Relaxed point defects in Sc7Au6AgO14 (P63/m)

Each is one defect in a periodic cell, named by the atoms that it adds and removes. Nearby atoms may have rearranged, and its site needn't be the most stable one. Unless it was free, the lattice is the bulk crystal's, which may come from another functional.

Ag in place of one O atom (Ag3Au12O27Sc14, charge +2, atomic moments summing to 0.7 μB), loosely relaxed in r2SCAN:
56
Lattice="-4.2718 -7.399 0 -8.5436 0 0 0 0 -12.2221" pbc="T T T"
Sc -7.268 -6.34 -12.163
Sc -7.941 -3.188 -12.163
Sc -5.492 -0.999 -12.205
O -4.33 -2.484 -11.361
O -6.585 -4.535 -11.286
O -9.132 -6.624 -11.206
O -9.787 -3.528 -11.23
O -7.308 -1.472 -11.189
O -1.828 -0.405 -11.197
Ag -3.901 -4.132 -9.95
Au -12.025 -6.495 -9.163
Au -9.17 -6.463 -9.171
Au -6.638 -4.581 -9.231
Au -9.776 -3.514 -9.187
Au -7.29 -1.649 -9.158
Au -1.81 -0.35 -9.152
Ag -4.366 -1.687 -9.074
O -9.165 -6.71 -7.156
O -6.669 -4.598 -7.206
O -9.79 -3.525 -7.169
O -3.649 -5.676 -7.065
O -4.254 -2.475 -7.06
O -7.295 -1.437 -7.14
O -1.801 -0.36 -7.127
Sc -7.936 -3.206 -6.159
Sc -7.316 -6.335 -6.139
Sc -10.37 -5.305 -6.097
Sc -4.843 -4.248 -6.141
Sc -2.445 -2.121 -6.096
Sc -5.465 -1.095 -6.053
Sc -8.53 0 -6.048
O -8.522 -4.94 -5.195
O -5.51 -5.998 -5.072
O -3.02 -3.885 -5.082
O -6.121 -2.868 -5.132
O -9.134 -1.804 -5.101
O -3.637 -0.674 -5.083
O -10.955 -7.077 -5.047
Ag -8.462 -4.948 -3.104
Au -3.014 -3.906 -3.063
Au -6.174 -2.773 -3.128
Au -9.159 -1.796 -3.071
Au -3.65 -0.649 -3.05
Au -10.989 -7.021 -3.001
Au -5.464 -6.026 -3.034
O -6.239 -2.659 -1.107
O -5.411 -6.035 -0.961
O -8.456 -4.932 -0.987
O -3.036 -3.932 -1.01
O -9.164 -1.793 -1.016
O -3.663 -0.645 -1.005
O -11.05 -6.984 -0.916
Sc -5.01 -4.08 -0.449
Sc -10.219 -5.252 -0.152
Sc -2.487 -2.116 -0.051
Sc -8.574 -0.136 -0.029

Ag in place of one O atom (Ag3Au12O27Sc14, charge -2, atomic moments summing to 0.7 μB), loosely relaxed in r2SCAN:
56
Lattice="-4.2718 -7.399 0 -8.5436 0 0 0 0 -12.2221" pbc="T T T"
Sc -4.936 -4.3 -12.202
Sc -10.277 -5.453 -11.967
O -9.055 -6.969 -11.415
O -4.323 -2.531 -11.4
O -7.315 -1.531 -11.322
O -1.878 -0.561 -11.288
O -6.776 -4.685 -11.216
O -9.723 -3.528 -11.205
Au -3.951 -5.982 -10.245
Ag -4.512 -1.044 -9.361
Au -6.632 -4.597 -9.174
Au -9.55 -3.401 -9.158
Au -7.321 -1.363 -9.234
Au -1.776 -0.434 -9.235
Au -10.079 -6.076 -9.105
Ag -3.81 -3.63 -8.96
O -7.263 -1.356 -7.155
O -1.756 -0.324 -7.176
O -6.584 -4.53 -7.134
O -9.682 -3.447 -7.107
O -9.071 -6.688 -6.981
O -3.629 -5.565 -6.959
O -4.184 -2.495 -6.97
Sc -12.739 -7.325 -6.16
Sc -7.278 -6.288 -6.166
Sc -7.858 -3.138 -6.154
Sc -10.3 -5.288 -6.127
Sc -2.374 -2.081 -6.1
Sc -5.401 -1.037 -6.145
Sc -4.767 -4.211 -5.968
O -10.923 -7.066 -5.061
O -5.486 -6.009 -5.06
O -8.448 -4.861 -5.144
O -6.086 -2.776 -5.089
O -9.064 -1.717 -5.125
O -3.554 -0.658 -5.124
O -2.903 -3.835 -4.98
Au -6.126 -2.887 -3.089
Au -9.125 -1.83 -3.114
Au -3.58 -0.734 -3.128
Au -10.979 -7.053 -3.033
Au -5.484 -6.041 -3.04
Ag -8.537 -4.973 -3.047
Au -2.964 -3.989 -2.945
O -6.163 -2.998 -1.08
O -9.192 -1.94 -1.095
O -3.587 -0.84 -1.137
O -11.057 -7.061 -0.991
O -5.471 -6.085 -1.009
O -8.587 -5.045 -0.941
O -3.032 -4.166 -0.895
Sc -5.485 -1.163 -0.192
Sc -2.503 -2.293 -0.054
Sc -8.6 -0.206 -0.146
Sc -7.335 -6.477 -0.044
Sc -7.952 -3.302 -0.012

Ag in place of one O atom (Ag3Au12O27Sc14, charge -4, atomic moments summing to 0.8 μB), loosely relaxed in r2SCAN:
56
Lattice="-4.2718 -7.399 0 -8.5436 0 0 0 0 -12.2221" pbc="T T T"
Sc -10.383 -5.259 -12.149
Sc -7.838 -2.972 -12.148
Sc -2.496 -1.814 -12.101
O -3.745 -5.471 -11.554
O -4.333 -2.352 -11.456
O -9.073 -6.612 -11.441
O -1.815 -0.028 -11.449
O -6.569 -4.383 -11.256
O -7.311 -1.155 -11.324
Ag -9.281 -3.515 -9.561
Au -10.394 -5.941 -9.271
Au -2.01 -1.168 -9.266
Au -6.644 -4.409 -9.2
Ag -3.521 -3.594 -9.206
Au -7.471 -1.276 -9.243
Au -4.707 -0.937 -9.177
Au -4.568 -6.239 -9.149
O -7.377 -1.326 -7.156
O -6.679 -4.42 -7.149
O -9.144 -6.492 -6.992
O -9.728 -3.429 -7.022
O -4.222 -2.467 -6.978
O -1.848 -0.229 -7.02
O -3.608 -5.419 -6.818
Sc -5.449 -0.939 -6.319
Sc -4.274 -7.228 -6.207
Sc -7.342 -6.227 -6.171
Sc -2.405 -2.002 -6.17
Sc -7.959 -3.059 -6.101
Sc -10.319 -5.157 -6.015
Sc -4.823 -4.084 -5.963
O -10.962 -7.042 -5.122
O -5.545 -5.888 -5.118
O -6.128 -2.639 -5.11
O -3.684 -0.594 -5.122
O -8.44 -4.787 -5.041
O -9.113 -1.606 -5.04
O -2.983 -3.691 -4.925
Au -10.962 -6.941 -3.128
Au -5.563 -5.83 -3.147
Au -6.16 -2.648 -3.111
Au -3.655 -0.567 -3.121
Ag -8.528 -4.708 -2.967
Au -9.141 -1.647 -3.009
Au -2.894 -3.68 -2.929
O -5.577 -5.763 -1.174
O -10.96 -6.896 -1.114
O -6.191 -2.653 -1.098
O -3.614 -0.545 -1.106
O -8.602 -4.611 -0.863
O -2.803 -3.637 -0.909
O -9.177 -1.71 -0.949
Sc -4.323 -7.197 -0.154
Sc -4.788 -4.041 -0.224
Sc -5.452 -0.896 -0.07
Sc -7.333 -6.108 -0.048

Ag in place of one Sc atom (Ag3Au12O28Sc13, charge -2), relaxed in r2SCAN:
56
Lattice="-4.2718 -7.399 0 -8.5436 0 0 0 0 -12.2221" pbc="T T T"
Ag -12.809 -7.394 -12.211
Sc -7.306 -6.338 -12.212
Sc -10.369 -5.297 -12.215
Sc -7.936 -3.163 -12.21
O -4.266 -2.465 -11.306
O -9.183 -6.708 -11.174
O -6.674 -4.605 -11.177
O -9.754 -3.485 -11.174
O -3.576 -5.371 -11.106
O -7.126 -1.612 -11.103
O -2.084 -0.412 -11.107
Au -9.175 -6.722 -9.158
Au -6.674 -4.588 -9.16
Au -9.769 -3.504 -9.159
Ag -4.272 -2.464 -9.198
Au -3.641 -5.53 -9.124
Au -7.238 -1.478 -9.124
Au -1.929 -0.386 -9.123
O -9.158 -6.717 -7.117
O -3.668 -5.634 -7.091
O -6.689 -4.569 -7.117
O -9.783 -3.51 -7.119
O -4.27 -2.464 -7.057
O -7.32 -1.4 -7.092
O -1.825 -0.356 -7.091
Sc -4.271 -7.398 -6.109
Sc -7.326 -6.326 -6.126
Sc -10.359 -5.289 -6.12
Sc -4.871 -4.216 -6.095
Sc -7.943 -3.183 -6.127
Sc -2.454 -2.109 -6.1
Sc -5.488 -1.071 -6.096
O -8.542 -4.934 -5.163
O -10.987 -7.042 -5.128
O -5.495 -5.997 -5.128
O -3.03 -3.887 -5.102
O -6.125 -2.829 -5.104
O -9.145 -1.764 -5.128
O -3.656 -0.68 -5.104
Au -10.878 -7.017 -3.095
Au -5.569 -5.926 -3.096
Au -3.038 -3.896 -3.062
Au -6.134 -2.814 -3.061
Au -9.167 -1.869 -3.095
Au -3.633 -0.679 -3.063
Ag -8.535 -4.936 -3.023
O -10.722 -6.987 -1.111
O -5.676 -5.789 -1.116
O -9.225 -2.02 -1.113
O -3.048 -3.911 -1.047
O -6.129 -2.793 -1.045
O -3.621 -0.689 -1.047
O -8.537 -4.933 -0.915
Sc -4.867 -4.234 -0.012
Sc -2.433 -2.1 -0.006
Sc -5.496 -1.061 -0.008

Ag in place of one Sc atom (Ag3Au12O28Sc13, charge -1, atomic moments summing to 0.9 μB), relaxed in r2SCAN:
56
Lattice="-4.2718 -7.399 0 -8.5436 0 0 0 0 -12.2221" pbc="T T T"
Sc -7.313 -6.339 -12.184
Sc -10.368 -5.282 -12.181
Sc -4.855 -4.217 -12.196
O -4.274 -2.434 -11.296
O -9.169 -6.727 -11.181
O -6.685 -4.581 -11.186
O -9.753 -3.482 -11.186
O -7.25 -1.482 -11.179
O -1.945 -0.402 -11.152
O -3.566 -5.353 -11.082
Au -9.168 -6.729 -9.158
Au -6.676 -4.568 -9.162
Au -9.772 -3.502 -9.166
Ag -4.274 -2.445 -9.184
Au -7.289 -1.423 -9.17
Au -3.638 -5.515 -9.099
Au -1.876 -0.372 -9.146
O -9.156 -6.718 -7.121
O -3.671 -5.632 -7.074
O -6.675 -4.574 -7.123
O -9.787 -3.516 -7.13
O -4.273 -2.47 -7.053
O -7.312 -1.398 -7.128
O -1.827 -0.35 -7.11
Sc -7.939 -3.184 -6.151
Sc -7.324 -6.327 -6.121
Sc -10.356 -5.289 -6.113
Sc -4.871 -4.216 -6.069
Sc -2.454 -2.111 -6.107
Sc -5.485 -1.073 -6.099
Sc -8.541 0 -6.11
O -8.537 -4.929 -5.168
O -10.982 -7.049 -5.111
O -5.498 -6.002 -5.092
O -3.023 -3.884 -5.09
O -6.135 -2.825 -5.097
O -9.139 -1.768 -5.146
O -3.653 -0.682 -5.099
Au -10.935 -7.023 -3.074
Au -5.522 -5.968 -3.051
Au -3.038 -3.896 -3.054
Au -6.136 -2.824 -3.058
Au -9.174 -1.879 -3.121
Au -3.643 -0.668 -3.062
Ag -8.536 -4.951 -3.036
O -10.859 -6.997 -1.069
O -9.238 -2.046 -1.138
O -5.554 -5.917 -1.042
O -3.051 -3.918 -1.033
O -6.12 -2.819 -1.035
O -3.635 -0.672 -1.039
O -8.53 -4.966 -0.924
Sc -7.95 -3.182 -0.024
Sc -2.437 -2.117 -0.04
Sc -5.491 -1.061 -0.036
Ag -8.538 0 0.001

Sc in place of one O atom (Ag2Au12O27Sc15, charge +1), relaxed in r2SCAN:
56
Lattice="-4.2718 -7.399 0 -8.5436 0 0 0 0 -12.2221" pbc="T T T"
Sc -7.363 -6.308 -12.215
Sc -5.538 -1.13 -11.976
O -4.195 -2.556 -11.303
O -9.183 -6.692 -11.223
O -3.696 -5.729 -11.246
O -6.657 -4.556 -11.238
O -7.538 -1.388 -11.228
O -1.877 -0.34 -11.214
Au -9.354 -3.912 -10.042
Au -9.189 -6.62 -9.19
Au -3.781 -5.712 -9.21
Au -6.738 -4.502 -9.187
Au -5.44 -1.927 -9.18
Sc -7.976 -1.543 -9.239
Au -1.967 -0.264 -9.161
Ag -2.984 -2.96 -8.958
O -9.268 -6.625 -7.175
O -3.821 -5.619 -7.186
O -6.846 -4.52 -7.157
O -7.656 -1.374 -7.231
O -9.941 -3.434 -7.078
O -1.987 -0.32 -7.134
O -4.3 -2.499 -7.02
Sc -5.646 -1.058 -6.302
Sc -10.488 -5.219 -6.17
Sc -4.409 -7.352 -6.06
Sc -7.482 -6.296 -6.113
Sc -5.023 -4.17 -6.085
Sc -8.136 -3.15 -6.099
Sc -2.588 -2.099 -5.968
O -11.089 -7.043 -5.167
O -8.683 -4.907 -5.159
O -5.647 -5.953 -5.107
O -6.266 -2.747 -5.139
O -3.868 -0.633 -5.102
O -3.188 -3.923 -5.042
O -9.273 -1.694 -5.046
Au -11.039 -7.094 -3.117
Au -5.612 -5.969 -3.084
Ag -8.612 -4.938 -3.061
Au -6.183 -2.767 -3.089
Au -3.814 -0.646 -3.062
Au -3.068 -3.929 -3.028
Au -9.261 -1.786 -3.036
O -11.007 -7.151 -1.05
O -5.561 -5.983 -1.057
O -2.975 -3.917 -0.989
O -6.085 -2.791 -1.025
O -9.236 -1.849 -1.007
O -3.757 -0.66 -1.007
O -8.605 -4.903 -0.937
Sc -7.876 -3.169 -0.153
Sc -0.07 -0.029 -0.155
Sc -10.424 -5.441 -0.149
Sc -2.566 -2.044 -0.106
Sc -4.852 -4.238 -0.037

Sc in place of one O atom (Ag2Au12O27Sc15, charge +3), loosely relaxed in r2SCAN:
56
Lattice="-4.2718 -7.399 0 -8.5436 0 0 0 0 -12.2221" pbc="T T T"
Sc -7.859 -3.151 -12.219
O -9.213 -6.71 -11.321
O -3.653 -5.672 -11.268
O -4.315 -2.422 -11.306
O -7.25 -1.351 -11.274
O -6.676 -4.555 -11.188
O -1.894 -0.268 -11.249
Au -9.969 -3.857 -10.112
Au -9.177 -6.664 -9.297
Au -6.948 -1.349 -9.275
Au -3.663 -5.673 -9.225
Au -6.749 -4.495 -9.162
Ag -4.102 -2.516 -9.202
Au -2.044 -0.027 -9.236
Sc -9.237 -2.051 -8.287
O -9.141 -6.716 -7.272
O -3.66 -5.695 -7.184
O -7.47 -1.51 -7.22
O -1.717 -0.536 -7.197
O -6.758 -4.519 -7.137
O -4.139 -2.484 -7.089
O -9.725 -3.406 -6.992
Sc -5.458 -1.101 -6.266
Sc -7.32 -6.36 -6.239
Sc -10.336 -5.306 -6.22
Sc -4.861 -4.241 -6.237
Sc -12.783 -7.359 -5.941
Sc -7.891 -3.261 -5.779
Sc -2.499 -2.188 -5.742
O -10.9 -7.081 -5.21
O -5.535 -5.984 -5.162
O -8.537 -5.065 -5.166
O -3.715 -0.64 -5.154
O -3.069 -4.029 -5.075
O -6.007 -2.8 -5.132
O -9.116 -1.73 -4.98
Au -10.966 -7.081 -3.176
Au -5.519 -5.974 -3.101
Au -6.085 -2.843 -3.096
Au -3.671 -0.642 -3.119
Ag -8.539 -4.988 -3.048
Au -3.03 -3.931 -3.041
Au -9.15 -1.792 -2.945
O -11.062 -7.102 -1.147
O -5.505 -5.964 -1.059
O -6.133 -2.866 -1.059
O -3.646 -0.643 -1.091
O -3.018 -3.837 -0.998
O -8.592 -4.831 -0.929
O -9.194 -1.831 -0.899
Sc -10.433 -5.404 -0.262
Sc -2.541 -2.027 -0.051
Sc -5.49 -1.07 -0.15
Sc -4.325 -7.396 -0.045
Sc -7.353 -6.263 -0.046
Sc -4.863 -4.222 -0.002

Sc in place of one O atom (Ag2Au12O27Sc15, charge +5), loosely relaxed in r2SCAN:
56
Lattice="-4.2718 -7.399 0 -8.5436 0 0 0 0 -12.2221" pbc="T T T"
Sc -2.377 -2.265 -12.161
Sc -5.391 -1.114 -12.189
Sc -7.142 -6.488 -12.117
Sc -7.799 -3.31 -12.065
O -9.06 -6.707 -11.236
O -9.732 -3.735 -11.219
O -7.243 -1.491 -11.22
O -1.604 -0.496 -11.221
O -6.418 -4.66 -11.087
O -4.216 -2.624 -11.126
Sc -4.658 -4.25 -10.162
Au -9.136 -6.553 -9.211
Au -9.888 -3.592 -9.193
Au -7.262 -1.543 -9.2
Au -1.664 -0.331 -9.182
Au -6.987 -4.564 -9.056
Au -11.883 -6.336 -8.985
Ag -4.083 -1.802 -9.038
O -9.221 -6.653 -7.192
O -9.874 -3.451 -7.187
O -7.372 -1.366 -7.189
O -1.887 -0.285 -7.169
O -3.784 -5.5 -7.142
O -6.799 -4.514 -7.085
O -4.353 -2.431 -7.058
Sc -4.348 -7.345 -6.108
Sc -7.416 -6.288 -6.09
Sc -10.432 -5.224 -6.129
Sc -8.048 -3.119 -6.119
Sc -2.53 -2.045 -6.11
Sc -5.553 -1.01 -6.085
Sc -4.947 -4.145 -6.03
O -8.638 -4.879 -5.163
O -11.058 -6.986 -5.103
O -5.572 -5.971 -5.101
O -3.067 -3.822 -5.09
O -6.229 -2.742 -5.106
O -9.228 -1.692 -5.096
O -3.73 -0.634 -5.053
Au -10.98 -7.011 -3.065
Au -5.529 -6.292 -3.117
Ag -8.378 -4.977 -3.092
Au -2.798 -3.904 -3.109
Au -6.296 -2.598 -3.12
Au -9.177 -1.854 -3.076
Au -3.674 -0.73 -3.01
Sc -4.914 -4.247 -1.48
O -6.16 -2.739 -1.072
O -10.907 -7.099 -0.989
O -5.366 -6.16 -1.029
O -8.203 -5.018 -0.974
O -2.959 -4.015 -1.023
O -9.104 -2.052 -1.029
O -3.554 -0.813 -0.939
Sc -10.043 -5.353 -0.317
Sc -8.478 -0.315 -0.28

Sc in place of one O atom (Ag2Au12O27Sc15, charge -1), loosely relaxed in r2SCAN:
56
Lattice="-4.2718 -7.399 0 -8.5436 0 0 0 0 -12.2221" pbc="T T T"
Sc -10.421 -5.486 -12.179
Sc -7.283 -6.39 -11.917
Sc -5.608 -1.181 -11.856
O -6.604 -4.554 -11.396
O -7.73 -1.389 -11.393
O -1.72 -0.69 -11.401
O -3.78 -5.874 -11.328
O -4.204 -2.601 -11.339
O -9.169 -6.777 -11.104
Sc -9.076 -1.175 -9.858
Au -10.064 -3.874 -9.755
Au -3.672 -5.771 -9.262
Au -7.485 -3.708 -9.242
Ag -4.033 -2.749 -9.2
Au -9.055 -6.615 -9.089
Au -6.339 -6.303 -9.127
Au -6.382 -1.325 -9.089
O -3.616 -5.658 -7.206
O -9.104 -6.706 -7.084
O -9.785 -3.533 -7.106
O -4.229 -2.469 -7.084
O -6.649 -4.595 -7.049
O -1.747 -0.427 -7.038
O -7.315 -1.384 -6.945
Sc -4.858 -4.227 -6.154
Sc -7.927 -3.221 -6.193
Sc -7.242 -6.36 -6.114
Sc -10.307 -5.245 -6.116
Sc -2.394 -2.131 -6.124
Sc -8.516 -0.035 -6.069
Sc -5.482 -1.086 -6.045
O -5.427 -5.979 -5.081
O -8.508 -4.971 -5.102
O -3.043 -3.927 -5.071
O -6.058 -2.855 -5.061
O -9.12 -1.813 -5.085
O -10.934 -7.001 -5.049
O -3.642 -0.708 -5.025
Au -5.544 -6.02 -3.085
Au -3.001 -3.992 -3.061
Au -9.184 -1.953 -3.119
Au -10.906 -7.086 -3.034
Ag -8.543 -5.027 -2.977
Au -6.088 -2.822 -3.043
Au -3.713 -0.671 -2.996
O -5.643 -6.076 -1.073
O -9.247 -2.067 -1.126
O -10.901 -7.18 -0.995
O -2.969 -4.064 -1.016
O -6.09 -2.771 -1.007
O -3.813 -0.629 -0.947
O -8.628 -5.03 -0.811
Sc -8.604 -0.155 -0.533
Sc -2.639 -2.119 -0.352
Sc -4.886 -4.332 -0.1
Sc -7.848 -3.293 -0.109

Sc in place of one O atom (Ag2Au12O27Sc15, charge -3), loosely relaxed in r2SCAN:
56
Lattice="-4.2718 -7.399 0 -8.5436 0 0 0 0 -12.2221" pbc="T T T"
Sc -10.397 -5.559 -12.198
Sc -7.825 -3.408 -12.193
Sc -7.23 -6.501 -11.903
Sc -5.55 -1.257 -11.906
O -1.58 -0.678 -11.476
O -6.538 -4.699 -11.358
O -4.265 -2.696 -11.392
O -7.632 -1.459 -11.434
O -3.739 -5.946 -11.328
O -9.167 -6.83 -11.157
Au -10.083 -3.821 -9.972
Sc -8.897 -1.307 -9.859
Au -3.725 -5.793 -9.263
Au -7.551 -3.863 -9.192
Ag -3.4 -1.906 -9.201
Au -6.409 -6.681 -9.141
Au -9.188 -6.507 -9.117
Au -6.171 -1.541 -9.121
O -3.68 -5.612 -7.207
O -9.151 -6.59 -7.067
O -9.886 -3.421 -7.069
O -6.694 -4.575 -7.038
O -4.251 -2.389 -7.025
O -7.416 -1.294 -7.003
O -1.844 -0.326 -6.867
Sc -7.986 -3.142 -6.281
Sc -10.37 -5.169 -6.153
Sc -4.91 -4.139 -6.194
Sc -5.543 -1.013 -6.154
Sc -4.298 -7.361 -6.042
Sc -7.318 -6.265 -6.035
Sc -2.471 -2.054 -6.022
O -10.979 -6.937 -5.074
O -5.459 -5.865 -5.066
O -8.586 -4.857 -5.089
O -3.112 -3.889 -5.056
O -6.136 -2.766 -5.101
O -9.133 -1.766 -5.057
O -3.765 -0.627 -4.975
Au -10.915 -7.082 -3.07
Au -5.544 -6.008 -3.085
Au -3.036 -3.991 -3.053
Au -6.147 -2.833 -3.074
Au -9.191 -1.991 -3.096
Ag -8.552 -5.008 -2.969
Au -3.737 -0.692 -2.949
O -5.593 -6.145 -1.096
O -9.202 -2.201 -1.109
O -10.868 -7.241 -1.047
O -2.942 -4.127 -1.029
O -6.13 -2.898 -1.035
O -3.73 -0.747 -0.909
O -8.585 -5.093 -0.817
Sc -8.579 -0.257 -0.568
Sc -2.557 -2.253 -0.159
Sc -4.856 -4.4 -0.094

Sc in place of one O atom (Ag2Au12O27Sc15, charge +2, atomic moments summing to 0.8 μB), loosely relaxed in r2SCAN:
56
Lattice="-4.2718 -7.399 0 -8.5436 0 0 0 0 -12.2221" pbc="T T T"
Sc -7.916 -3.171 -12.214
O -9.244 -6.731 -11.316
O -3.709 -5.703 -11.254
O -4.331 -2.469 -11.33
O -7.405 -1.384 -11.329
O -1.963 -0.306 -11.268
O -6.724 -4.588 -11.193
Au -9.923 -3.84 -10.08
Au -9.156 -6.638 -9.296
Au -6.419 -1.588 -9.318
Au -3.679 -5.716 -9.212
Au -6.781 -4.487 -9.154
Ag -3.854 -2.633 -9.217
Au -2.023 -0.081 -9.241
Sc -8.951 -1.951 -8.293
O -9.112 -6.663 -7.276
O -3.655 -5.68 -7.173
O -1.647 -0.493 -7.21
O -6.747 -4.469 -7.12
O -9.648 -3.342 -7.064
O -4.114 -2.485 -7.096
O -7.531 -1.473 -6.967
Sc -5.481 -1.079 -6.365
Sc -10.31 -5.249 -6.261
Sc -7.305 -6.319 -6.244
Sc -4.849 -4.21 -6.221
Sc -12.753 -7.334 -5.858
Sc -2.476 -2.139 -5.851
Sc -7.886 -3.192 -5.712
O -10.849 -7.014 -5.201
O -8.54 -5.035 -5.17
O -3.703 -0.619 -5.197
O -5.545 -5.933 -5.143
O -3.021 -3.98 -5.104
O -5.966 -2.766 -5.116
O -9.176 -1.702 -4.927
Au -10.961 -7.055 -3.169
Au -3.716 -0.64 -3.156
Au -5.556 -5.957 -3.096
Ag -8.587 -5.005 -3.055
Au -3.037 -3.932 -3.065
Au -6.086 -2.827 -3.087
Au -9.228 -1.797 -2.922
O -11.094 -7.106 -1.138
O -5.563 -5.984 -1.063
O -6.174 -2.889 -1.051
O -3.748 -0.658 -1.117
O -3.067 -3.887 -1.016
O -8.65 -4.861 -0.936
O -9.268 -1.87 -0.903
Sc -10.477 -5.421 -0.216
Sc -7.407 -6.29 -0.062
Sc -2.62 -2.042 -0.119
Sc -5.583 -1.101 -0.067
Sc -4.913 -4.255 -0.008
Sc -0.101 -0.04 -0.04

Sc in place of one O atom (Ag2Au12O27Sc15, charge +4, atomic moments summing to 0.7 μB), loosely relaxed in r2SCAN:
56
Lattice="-4.2718 -7.399 0 -8.5436 0 0 0 0 -12.2221" pbc="T T T"
Sc -7.207 -6.405 -12.162
Sc -2.396 -2.18 -12.207
Sc -7.865 -3.225 -12.139
O -9.071 -6.718 -11.201
O -9.752 -3.593 -11.202
O -4.261 -2.608 -11.248
O -7.235 -1.473 -11.187
O -1.706 -0.417 -11.197
O -6.56 -4.593 -11.109
Sc -4.901 -4.036 -10.089
Au -11.952 -6.071 -9.387
Au -9.194 -6.643 -9.178
Au -9.913 -3.571 -9.18
Au -7.22 -1.504 -9.162
Au -1.592 -0.253 -9.166
Ag -3.872 -1.75 -9.052
Au -7.177 -4.635 -9.048
O -9.182 -6.746 -7.169
O -3.7 -5.663 -7.166
O -9.833 -3.532 -7.175
O -7.329 -1.447 -7.157
O -1.832 -0.343 -7.158
O -6.768 -4.614 -7.083
O -4.302 -2.528 -7.111
Sc -10.408 -5.328 -6.15
Sc -7.368 -6.361 -6.05
Sc -4.88 -4.27 -6.115
Sc -7.998 -3.209 -6.091
Sc -2.479 -2.129 -6.11
Sc -5.512 -1.111 -6.094
Sc -8.549 -0.013 -6.134
O -8.607 -4.962 -5.151
O -10.998 -7.083 -5.08
O -5.516 -6.038 -5.089
O -3.04 -3.905 -5.121
O -6.155 -2.858 -5.128
O -9.187 -1.778 -5.093
O -3.687 -0.729 -5.07
Au -5.49 -6.215 -3.087
Ag -8.457 -5.006 -3.064
Au -2.803 -3.914 -3.137
Au -6.272 -2.664 -3.147
Au -9.153 -1.81 -3.064
Au -10.969 -7.034 -3.037
Au -3.645 -0.725 -3.031
Sc -4.863 -4.169 -1.361
O -2.891 -3.941 -1.07
O -6.197 -2.7 -1.103
O -5.383 -6.077 -1.003
O -9.105 -1.864 -1.002
O -3.59 -0.74 -0.97
O -10.961 -7.027 -0.948
O -8.363 -4.976 -0.938
Sc -10.148 -5.31 -0.119
Sc -8.492 -0.177 -0.079
Sc -5.43 -1.068 -0.002

Sc in place of one O atom (Ag2Au12O27Sc15, charge -2, atomic moments summing to 0.7 μB), loosely relaxed in r2SCAN:
56
Lattice="-4.2718 -7.399 0 -8.5436 0 0 0 0 -12.2221" pbc="T T T"
Sc -10.435 -5.487 -12.215
Sc -7.292 -6.409 -11.927
Sc -5.621 -1.176 -11.859
O -6.609 -4.585 -11.398
O -7.733 -1.391 -11.398
O -1.702 -0.635 -11.422
O -3.775 -5.867 -11.343
O -4.259 -2.611 -11.339
O -9.186 -6.76 -11.133
Au -10.054 -3.836 -9.907
Sc -9.067 -1.218 -9.845
Au -3.663 -5.786 -9.256
Au -6.348 -6.368 -9.151
Au -7.505 -3.742 -9.205
Ag -3.982 -2.746 -9.188
Au -9.089 -6.551 -9.104
Au -6.352 -1.336 -9.11
O -3.608 -5.657 -7.186
O -9.097 -6.689 -7.08
O -9.794 -3.511 -7.089
O -4.214 -2.467 -7.061
O -6.621 -4.602 -7.021
O -1.746 -0.425 -7
O -7.307 -1.374 -6.947
Sc -7.917 -3.217 -6.227
Sc -7.24 -6.35 -6.117
Sc -10.3 -5.24 -6.136
Sc -4.847 -4.223 -6.134
Sc -2.386 -2.124 -6.094
Sc -5.472 -1.078 -6.069
Sc -8.505 -0.031 -6.068
O -10.921 -6.996 -5.055
O -5.415 -5.981 -5.076
O -8.504 -4.957 -5.105
O -3.03 -3.928 -5.062
O -6.051 -2.838 -5.056
O -9.095 -1.817 -5.077
O -3.647 -0.698 -5.011
Au -5.54 -6.022 -3.088
Au -3.006 -3.979 -3.057
Au -9.182 -1.956 -3.111
Au -10.906 -7.088 -3.046
Ag -8.541 -5.016 -2.989
Au -6.105 -2.82 -3.037
Au -3.712 -0.682 -2.98
O -5.645 -6.07 -1.086
O -9.256 -2.08 -1.12
O -10.914 -7.192 -1.014
O -2.987 -4.051 -1.024
O -6.134 -2.783 -1.001
O -3.8 -0.665 -0.933
O -8.633 -5.023 -0.838
Sc -8.623 -0.159 -0.528
Sc -2.619 -2.148 -0.252
Sc -4.901 -4.332 -0.1
Sc -7.879 -3.307 -0.047

Sc in place of one O atom (Ag2Au12O27Sc15, charge -4, atomic moments summing to 0.7 μB), loosely relaxed in r2SCAN:
56
Lattice="-4.2718 -7.399 0 -8.5436 0 0 0 0 -12.2221" pbc="T T T"
Sc -10.389 -5.55 -12.201
Sc -7.855 -3.409 -12.173
Sc -7.235 -6.508 -11.902
Sc -5.55 -1.264 -11.922
O -1.576 -0.66 -11.49
O -3.737 -5.955 -11.359
O -6.547 -4.704 -11.364
O -4.283 -2.71 -11.412
O -7.61 -1.452 -11.449
O -9.171 -6.835 -11.164
Au -10.117 -3.813 -10.059
Sc -8.936 -1.335 -9.894
Au -3.708 -5.799 -9.266
Au -7.578 -3.86 -9.192
Ag -3.365 -1.887 -9.183
Au -6.399 -6.646 -9.141
Au -9.184 -6.506 -9.115
Au -6.167 -1.563 -9.132
O -3.673 -5.599 -7.184
O -9.152 -6.589 -7.053
O -6.692 -4.579 -7
O -9.874 -3.423 -7.015
O -4.259 -2.394 -6.993
O -7.41 -1.298 -6.996
O -1.853 -0.319 -6.858
Sc -7.984 -3.14 -6.272
Sc -4.907 -4.142 -6.181
Sc -5.54 -1.013 -6.16
Sc -4.298 -7.352 -6.07
Sc -10.373 -5.167 -6.147
Sc -7.32 -6.265 -6.027
Sc -2.469 -2.054 -6.022
O -10.985 -6.941 -5.078
O -5.453 -5.871 -5.059
O -8.584 -4.863 -5.071
O -6.141 -2.761 -5.091
O -9.129 -1.743 -5.057
O -3.114 -3.885 -5.045
O -3.768 -0.624 -4.966
Au -10.912 -7.088 -3.078
Au -5.541 -6.014 -3.083
Au -6.15 -2.833 -3.069
Au -9.188 -1.973 -3.099
Ag -8.544 -5.008 -2.966
Au -3.034 -3.984 -3.049
Au -3.73 -0.692 -2.941
O -10.858 -7.243 -1.064
O -5.598 -6.149 -1.1
O -9.205 -2.194 -1.12
O -2.944 -4.128 -1.037
O -6.144 -2.904 -1.04
O -3.724 -0.755 -0.907
O -8.574 -5.106 -0.837
Sc -8.567 -0.253 -0.569
Sc -4.86 -4.405 -0.094
Sc -2.541 -2.271 -0.13
